Relaxed point defects in Cu2HgGeTe2S2 (C2)

Each is one defect in a periodic cell, named by the atoms that it adds and removes. Nearby atoms may have rearranged, and its site needn't be the most stable one. Unless it was free, the lattice is the bulk crystal's, which may come from another functional.

Cu in place of one Te atom (Cu13Ge6Hg6S12Te11, charge -1), loosely relaxed in r2SCAN+rVV10:
48
Lattice="3.6709 -8.7129 5.2185 3.6709 8.7129 5.2185 -5.1231 0 10.4382" pbc="T T T"
S 0.577 -1.66 1.901
Ge -1.004 -0.217 2.785
Cu 1.268 -3.081 3.511
Cu 1.295 2.951 3.524
Cu 0.294 0.755 4.532
Hg 3.522 5.62 5.133
Hg 3.551 -5.944 5.158
Hg 3.65 -0.07 5.222
Te 1.383 -1.639 5.709
Te 1.399 3.963 5.856
Cu -0.306 -0.061 6.847
S 4.109 -4.352 7.209
S -1.997 -1.543 7.273
S 4.308 1.372 7.294
Ge 2.191 -3.199 7.811
Ge 2.37 2.495 7.811
S 0.494 -4.511 8.403
S 0.496 1.345 8.445
Cu -1.194 -3.046 8.787
Cu 4.993 -0.123 8.868
Cu -1.256 2.773 8.865
Te 3.185 4.031 9.742
Te 3.213 -1.771 9.756
Te -3.044 1.128 9.751
Hg 1.031 5.76 10.322
Hg 1.143 -0.092 10.546
Hg 2.028 -6.74 10.843
Te -1.016 -1.787 11.077
Te -1.069 4.038 11.119
Te 5.208 1.087 11.162
Cu -2.855 -0.201 11.959
Cu 3.448 2.773 12.016
Cu 3.456 -2.938 12.114
S 1.736 -4.399 12.543
S 1.685 1.404 12.565
Ge -0.146 -3.274 13.042
Ge -0.236 8.35 12.997
Ge -0.277 2.517 13.078
S -2.33 1.338 13.55
S -2.062 -4.417 13.563
S 4.251 -1.395 13.58
Cu 2.483 -0.046 14.135
Te 0.666 -1.698 14.979
Te 0.629 4.069 14.958
Te 2.771 1.265 16.325
Cu 0.802 -3.057 17.191
Cu 0.882 2.815 17.192
S 1.553 -1.539 18.732

Cu in place of one Te atom (Cu13Ge6Hg6S12Te11, charge -3), relaxed in r2SCAN+rVV10:
48
Lattice="3.6709 -8.7129 5.2185 3.6709 8.7129 5.2185 -5.1231 0 10.4382" pbc="T T T"
S 0.492 -1.839 1.838
S 2.045 1.135 3.307
Cu 1.297 -3.06 3.554
Cu 0.854 2.976 3.742
Cu 0.233 0.582 4.477
Te 1.519 -1.583 5.726
Te 1.487 4.068 5.921
Cu -0.295 -0.086 6.873
S -1.967 -1.58 7.237
S 4.363 1.387 7.246
S 4.117 -4.343 7.261
Ge 2.22 -3.142 7.776
Ge 2.431 2.504 7.812
Ge 2.576 8.253 8.06
S 0.527 1.362 8.412
S 0.548 -4.439 8.465
Cu -1.182 -3.003 8.851
Cu 5.047 -0.077 8.854
Cu -1.197 2.832 8.905
Te 3.251 -1.744 9.73
Te -2.951 1.092 9.745
Te 3.243 4.035 9.772
Hg 0.939 5.598 10.325
Hg 2.112 -6.645 10.618
Hg 1.227 -0.03 10.631
Te -0.987 -1.668 11.128
Te 5.385 1.046 11.184
Te -1.019 3.897 11.276
Cu 3.375 -2.992 12.034
Cu -3.045 -0.25 11.954
Cu 3.726 2.866 12.024
S 1.708 -4.46 12.501
S 2.042 1.44 12.523
Ge -0.114 -3.253 13.028
Ge -0.178 8.329 12.988
Ge -0.145 2.046 13.172
S -2.024 -4.405 13.579
S 4.177 -1.562 13.555
Cu 2.56 -0.058 14.149
Te 0.764 3.951 14.874
Te 0.685 -1.681 14.986
Hg -1.352 0.165 15.379
Hg -1.444 5.497 15.366
Hg -1.436 -5.927 15.607
Te 2.863 1.261 16.332
Cu 0.835 -3.093 17.17
Cu 0.972 2.831 17.19
S 1.578 -1.544 18.695

Cu in place of one Hg atom (Cu13Ge6Hg5S12Te12, charge -1), relaxed in r2SCAN+rVV10:
48
Lattice="3.6709 -8.7129 5.2185 3.6709 8.7129 5.2185 -5.1231 0 10.4382" pbc="T T T"
S 0.633 -1.566 2.089
Cu 1.366 -3.085 3.638
Cu 1.314 2.775 3.558
Te -0.435 1.114 4.533
Te 1.54 -1.792 5.885
Te 1.535 4.002 5.856
Cu -0.231 -0.143 6.792
S 4.244 -4.563 7.122
S -1.961 -1.533 7.335
S 4.277 1.354 7.302
Ge 2.432 -3.35 7.786
Ge 2.366 2.503 7.826
Ge 2.404 8.359 7.758
S 0.491 -4.463 8.325
S 0.465 1.337 8.362
Cu -1.232 -3.05 8.867
Cu 5.039 -0.081 8.903
Cu -1.278 2.722 8.886
Te 3.276 -1.794 9.741
Te -3.18 1.262 9.817
Te 3.209 4.027 9.763
Hg 1.109 -5.894 10.431
Hg 1.11 -0.15 10.43
Hg 1.109 5.761 10.429
Te -1.056 -1.795 11.133
Te 5.415 1.265 11.055
Te -0.99 4.029 11.112
Cu 3.455 -3.053 12.007
Cu -2.818 -0.091 11.973
Cu 3.506 2.706 11.983
S 1.727 -4.46 12.538
S 1.756 1.334 12.504
Ge -0.145 2.5 13.048
Ge -0.21 -3.346 13.087
Ge -0.18 8.356 13.114
S 4.183 -1.528 13.532
S -2.06 1.354 13.565
S -2.024 -4.558 13.742
Cu 2.453 -0.138 14.08
Te 0.681 -1.792 14.989
Te 0.684 4.003 15.019
Cu -1.442 -5.759 15.644
Hg -1.452 5.715 15.65
Hg -1.449 -0.1 15.652
Te 2.656 1.113 16.339
Cu 0.851 -3.092 17.24
Cu 0.904 2.768 17.317
S 1.584 -1.562 18.778

Cu in place of one Ge atom (Cu13Ge5Hg6S12Te12, charge -3), loosely relaxed in r2SCAN+rVV10:
48
Lattice="3.6709 -8.7129 5.2185 3.6709 8.7129 5.2185 -5.1231 0 10.4382" pbc="T T T"
S 0.607 -1.536 2.09
Cu 1.353 2.75 3.648
Cu 1.361 -2.981 3.683
Te -0.474 1.165 4.577
Hg 3.521 -0.169 5.221
Hg 3.614 5.741 5.234
Hg 3.744 -5.768 5.43
Te 1.513 4.019 5.912
Te 1.58 -1.875 5.971
Cu -0.176 -0.198 6.752
S -1.937 -1.553 7.314
S 4.305 1.316 7.307
S 4.363 -4.41 7.391
Cu 2.395 -3.459 7.842
Ge 2.388 2.47 7.83
Ge 2.391 8.373 7.828
S 0.417 -4.41 8.265
S 0.468 1.315 8.34
Cu -1.254 -3.038 8.869
Cu 4.964 -0.182 8.903
Cu -1.23 2.753 8.857
Te 3.21 -1.865 9.692
Te 3.269 4.023 9.746
Te -3.032 1.126 9.769
Hg 1.044 -5.765 10.225
Hg 1.247 -0.166 10.428
Hg 1.164 5.741 10.414
Te -1.015 -1.785 11.119
Te 5.262 1.165 11.082
Te -0.96 4.038 11.085
Cu 3.421 -2.987 11.972
Cu -2.78 -0.144 12.011
Cu 3.43 2.748 12.007
S 1.73 -4.471 12.506
S 1.707 1.346 12.529
Ge -0.171 2.515 13.046
Ge -0.174 8.313 13.047
Ge -0.172 -3.322 13.051
S -2.074 -4.473 13.586
S 4.173 -1.535 13.56
S -2.049 1.345 13.56
Cu 2.44 -0.138 14.084
Te 0.665 -1.776 14.978
Te 0.617 4.038 15.007
Te 2.691 1.129 16.325
Cu 0.909 -3.041 17.221
Cu 0.886 2.748 17.238
S 1.589 -1.552 18.775

Cu in place of one Ge atom (Cu13Ge5Hg6S12Te12, charge -2, atomic moments summing to 0.8 μB), loosely relaxed in r2SCAN+rVV10:
48
Lattice="3.6709 -8.7129 5.2185 3.6709 8.7129 5.2185 -5.1231 0 10.4382" pbc="T T T"
S 0.61 -1.543 2.08
Cu 1.366 2.778 3.649
Cu 1.369 -2.982 3.67
Te -0.446 1.151 4.552
Hg 3.536 -0.21 5.205
Hg 3.613 5.737 5.221
Hg 3.733 -5.774 5.407
Te 1.511 4.024 5.923
Te 1.539 -1.879 5.963
Cu -0.196 -0.169 6.755
S -1.948 -1.539 7.32
S 4.294 1.301 7.29
S 4.371 -4.386 7.366
Cu 2.39 -3.488 7.831
Ge 2.391 2.463 7.829
Ge 2.391 8.343 7.826
S 0.405 -4.388 8.288
S 0.482 1.305 8.36
Cu -1.218 2.745 8.846
Cu -1.281 -3.034 8.877
Cu 4.976 -0.165 8.903
Te 3.23 -1.872 9.697
Te 3.271 4.024 9.736
Te -3.027 1.141 9.778
Hg 1.055 -5.77 10.249
Hg 1.245 -0.203 10.447
Hg 1.166 5.736 10.425
Te -1.015 -1.775 11.117
Te 5.233 1.152 11.104
Te -0.959 4.028 11.086
Cu 3.414 -2.986 11.985
Cu -2.781 -0.14 12.012
Cu 3.415 2.777 12.007
S 1.725 -4.469 12.504
S 1.717 1.346 12.524
Ge -0.172 -3.316 13.047
Ge -0.169 2.51 13.048
Ge -0.174 8.342 13.048
S -2.067 -4.471 13.59
S 4.171 -1.541 13.571
S -2.058 1.346 13.569
Cu 2.443 -0.132 14.085
Te 0.675 -1.775 14.976
Te 0.615 4.03 15.01
Te 2.687 1.144 16.32
Cu 0.935 -3.039 17.214
Cu 0.875 2.74 17.252
S 1.598 -1.538 18.768

Hg in place of one S atom (Cu12Ge6Hg7S11Te12, charge +2), loosely relaxed in r2SCAN+rVV10:
48
Lattice="3.6709 -8.7129 5.2185 3.6709 8.7129 5.2185 -5.1231 0 10.4382" pbc="T T T"
S 0.587 -1.557 2.065
Cu 1.247 -2.975 3.687
Cu 1.617 2.351 4.065
Te -0.533 1.151 4.536
Hg 3.63 5.705 5.243
Hg 3.63 -0.154 5.353
Te 1.417 -1.718 5.902
Te 1.503 4.038 5.912
Cu -0.331 -0.05 6.816
Hg 4.593 -4.697 7.305
S -1.982 -1.542 7.309
S 4.255 1.379 7.325
Ge 2.258 -3.333 7.753
Ge 2.359 8.293 7.813
Ge 2.354 2.521 7.852
S 0.368 -4.46 8.339
S 0.479 1.331 8.388
Cu -1.341 -3.057 8.849
Cu -1.258 2.701 8.825
Cu 4.914 -0.161 8.853
Te 3.181 -1.855 9.7
Te -3.01 1.111 9.794
Te 3.198 4.037 9.779
Hg 0.997 -5.839 10.439
Hg 1.099 5.761 10.425
Hg 1.128 -0.105 10.468
Te -0.998 -1.823 11.078
Te 5.102 1.087 11.121
Te -0.985 3.942 11.082
Cu 3.359 -3.046 11.992
Cu -2.788 -0.237 11.952
Cu 3.359 2.775 12.007
S 1.686 -4.48 12.541
S 1.71 1.326 12.533
Ge -0.205 -3.311 13.061
Ge -0.168 2.474 13.088
Ge -0.187 8.355 13.05
S 4.115 -1.571 13.539
S -1.969 1.16 13.532
S -2.164 -4.388 13.567
Cu 2.425 -0.154 14.089
Te 0.629 -1.776 14.997
Te 0.613 4.02 15.014
Hg -1.642 -6.1 15.344
Te 2.613 1.127 16.327
Cu 1.349 -2.865 17.143
Cu 0.858 2.771 17.259
S 1.591 -1.498 18.854

Hg in place of one S atom (Cu12Ge6Hg7S11Te12, charge -2), relaxed in r2SCAN+rVV10:
48
Lattice="3.6709 -8.7129 5.2185 3.6709 8.7129 5.2185 -5.1231 0 10.4382" pbc="T T T"
S 0.54 -1.512 2.079
Cu 1.331 -2.959 3.602
Cu 1.714 2.121 4.228
Te -0.586 1.157 4.569
Hg 3.581 5.79 5.229
Hg 3.584 -0.135 5.416
Hg 3.693 -5.145 5.541
Te 1.494 -1.854 5.927
Te 1.561 3.954 5.971
Cu -0.214 -0.149 6.781
S -1.969 -1.499 7.294
S 4.267 1.338 7.4
Ge 2.372 -3.701 7.735
Ge 2.3 8.36 7.781
Hg 5.153 -4.466 7.921
Ge 2.348 2.482 7.962
S 0.202 -4.448 8.304
S 0.424 1.307 8.374
Cu -1.355 2.664 8.748
Cu -1.423 -3.004 8.861
Cu 4.98 -0.179 8.946
Te 3.137 -1.85 9.657
Te -3.266 1.309 9.76
Te 3.319 4.046 9.808
Hg 0.986 -5.716 10.336
Hg 1.174 -0.136 10.447
Hg 1.227 5.804 10.409
Te -0.822 3.938 10.942
Te -1.066 -1.713 11.015
Te 5.354 1.196 11.087
Cu -2.907 -0.135 11.822
Cu 3.397 -3.047 11.906
Cu 3.441 2.668 11.971
S 1.676 -4.439 12.492
S 1.72 1.324 12.525
Ge -0.276 -3.288 12.936
Ge -0.165 2.483 13.012
Ge -0.149 8.434 13.063
S -2.177 -4.403 13.362
S 4.121 -1.612 13.521
S -1.92 1.097 13.466
Cu 2.413 -0.208 14.046
Te 0.571 -1.771 14.926
Te 0.506 4.018 14.99
Te 2.67 1.115 16.256
Cu 1.523 -2.831 16.994
Cu 0.858 2.672 17.171
S 1.637 -1.476 18.748

Hg in place of one S atom (Cu12Ge6Hg7S11Te12, charge +1, atomic moments summing to 0.7 μB), loosely relaxed in r2SCAN+rVV10:
48
Lattice="3.6709 -8.7129 5.2185 3.6709 8.7129 5.2185 -5.1231 0 10.4382" pbc="T T T"
S 0.569 -1.542 2.079
Cu 1.261 -2.978 3.673
Cu 1.631 2.335 4.094
Te -0.545 1.172 4.557
Hg 3.593 5.729 5.248
Hg 3.609 -0.193 5.379
Te 1.405 -1.75 5.911
Te 1.482 4.036 5.928
Cu -0.328 -0.074 6.813
Hg 4.695 -4.764 7.312
S -2.004 -1.537 7.296
S 4.257 1.374 7.319
Ge 2.292 -3.428 7.745
Ge 2.348 8.324 7.827
Ge 2.353 2.507 7.857
S 0.295 -4.423 8.342
S 0.484 1.319 8.381
Cu -1.25 2.706 8.806
Cu -1.385 -3.015 8.869
Cu 4.908 -0.159 8.86
Te 3.16 -1.844 9.698
Te -2.997 1.102 9.778
Te 3.218 4.031 9.77
Hg 0.974 -5.79 10.392
Hg 1.132 5.763 10.406
Hg 1.132 -0.116 10.483
Te -1.013 -1.809 11.097
Te 5.117 1.112 11.116
Te -0.913 3.93 11.056
Cu 3.35 -3.016 11.978
Cu -2.808 -0.224 11.961
Cu 3.355 2.784 12.009
S 1.69 -4.473 12.533
S 1.71 1.332 12.547
Ge -0.202 8.353 13.045
Ge -0.206 -3.314 13.056
Ge -0.174 2.47 13.089
S 4.115 -1.56 13.54
S -2.159 -4.403 13.557
S -1.955 1.14 13.553
Cu 2.417 -0.156 14.094
Te 0.631 -1.785 14.993
Te 0.58 4.031 15.011
Hg -1.595 -6.048 15.409
Te 2.611 1.133 16.323
Cu 1.399 -2.888 17.113
Cu 0.853 2.774 17.24
S 1.571 -1.506 18.825

Hg in place of one S atom (Cu12Ge6Hg7S11Te12, charge -1, atomic moments summing to 0.7 μB), loosely relaxed in r2SCAN+rVV10:
48
Lattice="3.6709 -8.7129 5.2185 3.6709 8.7129 5.2185 -5.1231 0 10.4382" pbc="T T T"
S 0.572 -1.504 2.049
Cu 1.321 -2.974 3.58
Cu 1.695 2.174 4.191
Te -0.581 1.186 4.522
Hg 3.587 5.75 5.226
Hg 3.593 -0.12 5.403
Hg 3.477 -5.429 5.656
Te 1.422 -1.76 5.853
Te 1.554 3.945 5.993
Cu -0.267 -0.07 6.763
S -1.972 -1.445 7.347
S 4.276 1.377 7.371
Ge 2.316 -3.644 7.555
Ge 2.32 8.335 7.778
Hg 5.143 -4.452 7.851
Ge 2.349 2.487 7.973
S 0.239 -4.451 8.278
S 0.44 1.299 8.401
Cu 4.961 -0.228 8.816
Cu -1.307 2.696 8.783
Cu -1.398 -3.013 8.852
Te 3.18 -1.935 9.574
Te -3.226 1.348 9.802
Te 3.279 4.067 9.808
Hg 0.981 -5.695 10.362
Hg 1.207 -0.233 10.424
Hg 1.199 5.853 10.458
Te 5.197 1.053 11.036
Te -0.806 3.947 10.982
Te -1.057 -1.777 11.056
Cu -2.851 -0.135 11.83
Cu 3.401 -3.03 11.898
Cu 3.423 2.676 11.964
S 1.692 -4.425 12.512
S 1.721 1.294 12.497
Ge -0.255 -3.3 13.014
Ge -0.141 2.469 13.027
Ge -0.159 8.492 13.083
S -2.135 -4.431 13.525
S 4.133 -1.607 13.518
S -1.915 1.12 13.484
Cu 2.446 -0.18 14.055
Te 0.604 -1.755 14.945
Te 0.556 4.013 14.992
Te 2.656 1.152 16.266
Cu 1.555 -2.808 16.994
Cu 0.881 2.746 17.23
S 1.675 -1.476 18.761

Hg in place of one Te atom (Cu12Ge6Hg7S12Te11, charge +2), loosely relaxed in r2SCAN+rVV10:
48
Lattice="3.6709 -8.7129 5.2185 3.6709 8.7129 5.2185 -5.1231 0 10.4382" pbc="T T T"
S 0.659 -1.569 2.046
Cu 1.369 -3.081 3.539
Cu 1.481 2.905 3.553
Hg -0.35 1.171 4.703
Hg 3.64 5.698 5.193
Te 1.524 -1.777 5.793
Te 1.505 3.961 5.869
Cu -0.164 -0.302 7.023
S 4.206 -4.483 7.246
S -1.949 -1.614 7.259
S 4.365 1.34 7.272
Ge 2.354 -3.26 7.808
Ge 2.457 2.479 7.797
Ge 2.456 8.32 7.864
S 0.51 -4.502 8.329
S 0.538 1.344 8.331
Cu 5.012 -0.179 8.805
Cu -1.198 -3.078 8.854
Cu -1.159 2.758 8.89
Te -2.952 1.115 9.749
Te 3.279 4.004 9.729
Te 3.241 -1.79 9.761
Hg 1.106 5.628 10.382
Hg 1.077 -5.753 10.521
Hg 1.145 -0.084 10.466
Te -0.982 -1.787 11.096
Te 5.221 1.045 11.118
Te -1.019 3.993 11.133
Cu 3.46 -3.033 12.005
Cu -2.757 -0.153 11.995
Cu 3.478 2.725 11.976
S 1.75 1.338 12.537
S 1.78 -4.441 12.588
Ge -0.167 -3.288 13.065
Ge -0.156 2.489 13.064
Ge -0.145 8.292 13.058
S -2.034 -4.496 13.543
S 4.222 -1.583 13.57
S -2.094 1.32 13.585
Cu 2.48 -0.205 14.049
Te 0.706 -1.809 15.014
Te 0.671 4.038 14.978
Hg -1.49 -6.01 15.583
Hg -1.411 -0.121 15.666
Te 2.771 1.087 16.267
Cu 0.969 2.735 17.159
Cu 0.845 -3.124 17.252
S 1.609 -1.572 18.749

Hg in place of one Te atom (Cu12Ge6Hg7S12Te11, charge -2), loosely relaxed in r2SCAN+rVV10:
48
Lattice="3.6709 -8.7129 5.2185 3.6709 8.7129 5.2185 -5.1231 0 10.4382" pbc="T T T"
S 0.572 -1.621 1.913
Cu 1.306 -2.972 3.584
Cu 1.631 2.82 3.661
Hg -0.087 1.002 4.85
Hg 3.628 -5.944 5.258
Te 1.318 -1.352 5.633
Te 1.514 3.974 5.888
S 4.356 -4.627 7.343
S -2.013 -1.607 7.262
Cu -0.266 -0.246 7.283
S 4.39 1.39 7.322
Ge 2.33 -3.337 7.502
Ge 2.441 2.502 7.843
Ge 2.479 8.408 7.946
S 0.449 -4.483 8.332
S 0.514 1.406 8.518
Cu -1.209 -3.037 8.829
Cu 4.973 -0.195 8.839
Cu -1.273 2.791 8.873
Te 3.213 -1.899 9.622
Te -3.003 1.1 9.753
Te 3.275 4.049 9.774
Hg 1.543 -6.005 10.217
Hg 1.096 5.759 10.194
Hg 1.244 -0.209 10.5
Te -0.999 -1.801 11.109
Te 5.203 1.059 11.073
Te -0.931 4.009 11.114
Cu 3.367 -3.064 11.94
Cu -2.829 -0.194 11.993
Cu 3.473 2.739 11.991
S 1.675 -4.464 12.53
S 1.771 1.315 12.541
Ge -0.131 2.454 13.04
Ge -0.214 8.303 13.028
Ge -0.167 -3.299 13.068
S 4.11 -1.527 13.434
S -2.079 -4.42 13.611
S -2.023 1.247 13.552
Cu 2.411 -0.16 14.145
Te 0.677 -1.834 15.046
Te 0.694 3.994 14.973
Hg -1.473 5.63 15.582
Hg -1.357 -0.109 15.767
Te 2.791 1.169 16.318
Cu 1.007 2.768 17.243
Cu 0.896 -3.193 17.256
S 1.569 -1.598 18.738

Hg in place of one Te atom (Cu12Ge6Hg7S12Te11, charge -4), relaxed in r2SCAN+rVV10:
48
Lattice="3.6709 -8.7129 5.2185 3.6709 8.7129 5.2185 -5.1231 0 10.4382" pbc="T T T"
S 0.505 -1.761 1.801
Cu 1.304 -2.978 3.529
Cu 1.043 2.987 3.874
Hg -0.21 0.81 4.82
Te 1.214 -1.461 5.694
Te 1.475 4.117 6.042
S 4.328 1.365 7.214
S 4.411 -4.468 7.325
S -2.038 -1.641 7.326
Cu -0.335 -0.198 7.297
Ge 2.34 -3.271 7.482
Ge 2.422 2.473 7.856
Ge 2.519 8.335 7.867
S 0.474 -4.375 8.4
S 0.505 1.403 8.561
Cu 4.963 -0.107 8.808
Cu -1.253 2.883 8.913
Cu -1.281 -3.045 8.959
Te 3.235 -1.859 9.605
Te -2.94 1.096 9.743
Te 3.282 4.065 9.75
Hg 1.653 -5.94 10.147
Hg 1.009 5.661 10.24
Hg 1.345 -0.137 10.69
Te 5.373 1.111 11.028
Te -1 -1.665 11.154
Te -0.92 3.971 11.221
Cu 3.276 -2.94 11.978
Cu -3.014 -0.184 12.015
Cu 3.718 2.89 11.977
S 1.647 -4.418 12.528
S 2.104 1.423 12.513
Ge -0.193 1.982 13.023
Ge -0.206 8.324 13.03
Ge -0.18 -3.228 13.07
S 4.156 -1.526 13.492
S -2.057 -4.406 13.62
S -2.831 1.316 13.673
Cu 2.51 -0.073 14.145
Te 0.658 3.833 14.876
Te 0.623 -1.644 15.012
Hg -1.574 0.011 15.443
Hg -1.447 5.467 15.378
Hg -1.335 -5.879 15.73
Te 2.836 1.235 16.35
Cu 0.951 -3.051 17.146
Cu 0.959 2.805 17.236
S 1.555 -1.544 18.732

Hg in place of one Te atom (Cu12Ge6Hg7S12Te11, charge +1, atomic moments summing to 0.7 μB), loosely relaxed in r2SCAN+rVV10:
48
Lattice="3.6709 -8.7129 5.2185 3.6709 8.7129 5.2185 -5.1231 0 10.4382" pbc="T T T"
S 0.665 -1.586 2.023
Cu 1.353 -3.098 3.534
Cu 1.484 2.91 3.565
Hg -0.359 1.207 4.806
Hg 3.616 -6.014 5.149
Hg 3.652 5.701 5.202
Te 1.522 -1.779 5.79
Te 1.53 3.974 5.867
Cu -0.142 -0.305 7.062
S 4.211 -4.487 7.243
S -1.944 -1.612 7.246
S 4.354 1.333 7.272
Ge 2.355 -3.273 7.807
Ge 2.452 2.48 7.803
Ge 2.496 8.348 7.942
S 0.51 -4.511 8.323
S 0.542 1.349 8.374
Cu -1.197 -3.084 8.827
Cu 5.025 -0.169 8.817
Cu -1.176 2.756 8.881
Te 3.261 -1.801 9.75
Te -2.961 1.111 9.745
Te 3.252 4.008 9.734
Hg 1.092 5.667 10.32
Hg 1.114 -5.781 10.515
Hg 1.157 -0.106 10.479
Te -0.985 -1.808 11.086
Te 5.241 1.038 11.12
Te -1.004 4.003 11.122
Cu 3.466 -3.048 12
Cu -2.758 -0.159 11.987
Cu 3.484 2.719 11.967
S 1.743 1.347 12.534
S 1.772 -4.434 12.589
Ge -0.146 8.288 13.043
Ge -0.162 -3.292 13.062
Ge -0.17 2.488 13.055
S -2.033 -4.498 13.539
S 4.195 -1.562 13.534
S -2.109 1.321 13.573
Cu 2.459 -0.183 14.053
Te 0.691 -1.801 15.011
Te 0.68 4.027 14.966
Hg -1.42 -0.112 15.66
Te 2.76 1.091 16.274
Cu 0.851 -3.126 17.242
Cu 0.952 2.735 17.161
S 1.609 -1.577 18.74

Hg in place of one Cu atom (Cu11Ge6Hg7S12Te12, charge +1), loosely relaxed in r2SCAN+rVV10:
48
Lattice="3.6709 -8.7129 5.2185 3.6709 8.7129 5.2185 -5.1231 0 10.4382" pbc="T T T"
S 0.646 -1.528 2.105
Cu 1.351 -3.03 3.64
Cu 1.314 2.722 3.688
Te -0.458 1.1 4.567
Hg 3.592 -0.045 5.263
Hg 3.701 5.636 5.353
Te 1.539 -1.806 5.896
Te 1.534 4.013 5.896
Cu -0.215 -0.154 6.789
S 4.114 -4.631 7.325
S -1.933 -1.551 7.314
S 4.295 1.369 7.302
Ge 2.391 2.51 7.833
Ge 2.402 8.315 7.829
Ge 2.336 -3.307 7.858
S 0.519 1.316 8.34
S 0.449 -4.452 8.37
Cu -1.199 2.734 8.763
Cu -1.24 -3.027 8.868
Cu 4.961 -0.075 8.898
Te 3.256 -1.796 9.766
Te -2.949 1.149 9.771
Te 3.266 4.032 9.752
Hg 1.097 -5.92 10.419
Hg 1.125 -0.108 10.442
Hg 1.206 5.779 10.427
Te -0.828 3.922 11.032
Te -1.016 -1.774 11.085
Te 5.164 1.132 11.155
Cu 3.454 -3.048 12.011
Cu -2.767 -0.135 12.004
Cu 3.412 2.805 12.014
S 1.737 -4.457 12.498
S 1.735 1.361 12.519
Ge -0.18 -3.332 12.986
Ge -0.166 2.478 13.096
Ge -0.123 8.357 13.062
S -2.076 -4.453 13.556
S 4.184 -1.57 13.563
S -2.093 1.356 13.562
Cu 2.563 -0.073 14.056
Te 0.636 -1.641 14.799
Te 0.685 4.028 14.989
Hg -1.508 -6.002 15.537
Te 2.647 1.108 16.34
Hg 0.908 -3.033 17.181
Cu 0.893 2.765 17.227
S 1.659 -1.416 19.006

Hg in place of one Ge atom (Cu12Ge5Hg7S12Te12, charge -2), relaxed in r2SCAN+rVV10:
48
Lattice="3.6709 -8.7129 5.2185 3.6709 8.7129 5.2185 -5.1231 0 10.4382" pbc="T T T"
S 0.59 -1.541 2.041
Cu 1.349 -3.039 3.574
Cu 1.413 2.693 3.683
Te -0.521 1.237 4.54
Hg 3.617 -0.179 5.249
Hg 3.542 5.735 5.21
Te 1.47 -1.75 5.779
Te 1.492 3.987 5.92
Cu -0.244 -0.094 6.724
S 4.584 -4.501 7.344
S -1.94 -1.511 7.312
S 4.291 1.321 7.3
Hg 2.388 -3.354 7.845
Ge 2.389 2.467 7.832
Ge 2.392 8.366 7.828
S 0.188 -4.51 8.31
S 0.483 1.319 8.348
Cu -1.39 -3.024 8.875
Cu 5.024 -0.084 8.924
Cu -1.223 2.746 8.856
Te 3.29 3.989 9.741
Te -3.002 1.118 9.769
Te 3.312 -1.74 9.887
Hg 0.998 -5.758 10.295
Hg 1.155 -0.176 10.397
Hg 1.237 5.737 10.443
Te -1.025 -1.804 11.108
Te 5.313 1.232 11.113
Te -0.875 4.025 11.072
Cu -2.781 -0.158 12.009
Cu 3.379 2.681 11.969
Cu 3.429 -3.047 12.083
S 1.716 -4.49 12.517
S 1.683 1.29 12.519
Ge -0.173 -3.324 13.05
Ge -0.169 2.485 13.046
Ge -0.174 8.339 13.047
S -2.064 -4.49 13.577
S 4.192 -1.543 13.611
S -2.023 1.291 13.568
Cu 2.443 -0.154 14.083
Te 0.683 -1.799 14.986
Te 0.533 4.025 15.023
Hg -1.332 -5.757 15.797
Te 2.66 1.117 16.326
Cu 1.044 -3.025 17.216
Cu 0.881 2.741 17.241
S 1.592 -1.512 18.779

Hg in place of one Ge atom (Cu12Ge5Hg7S12Te12, charge -1, atomic moments summing to 0.8 μB), relaxed in r2SCAN+rVV10:
48
Lattice="3.6709 -8.7129 5.2185 3.6709 8.7129 5.2185 -5.1231 0 10.4382" pbc="T T T"
S 0.596 -1.55 2.027
Cu 1.348 -3.044 3.567
Cu 1.416 2.702 3.662
Te -0.5 1.214 4.52
Hg 3.626 -0.213 5.206
Hg 3.545 5.732 5.194
Te 1.437 -1.729 5.76
Te 1.494 3.987 5.911
Cu -0.261 -0.078 6.741
S 4.546 -4.489 7.342
S -1.955 -1.513 7.317
S 4.278 1.3 7.279
Ge 2.392 2.469 7.827
Ge 2.392 8.332 7.824
Hg 2.383 -3.273 7.851
S 0.215 -4.496 8.318
S 0.495 1.312 8.363
Cu -1.21 2.744 8.84
Cu -1.379 -3.038 8.871
Cu 5.034 -0.07 8.918
Te 3.294 3.985 9.744
Te -2.996 1.128 9.769
Te 3.331 -1.718 9.906
Hg 1 -5.776 10.303
Hg 1.148 -0.192 10.435
Hg 1.235 5.725 10.449
Te -1.031 -1.807 11.107
Te 5.3 1.221 11.134
Te -0.883 4.026 11.069
Cu -2.78 -0.155 12.007
Cu 3.374 2.699 11.987
Cu 3.439 -3.05 12.092
S 1.72 -4.487 12.503
S 1.686 1.299 12.527
Ge -0.171 -3.325 13.044
Ge -0.166 2.496 13.05
Ge -0.177 8.356 13.05
S -2.06 -4.488 13.585
S 4.187 -1.548 13.624
S -2.022 1.298 13.565
Cu 2.439 -0.152 14.089
Te 0.694 -1.814 14.989
Te 0.543 4.028 15.034
Hg -1.327 -5.77 15.786
Te 2.657 1.128 16.326
Cu 1.029 -3.048 17.225
Cu 0.865 2.73 17.26
S 1.596 -1.512 18.771
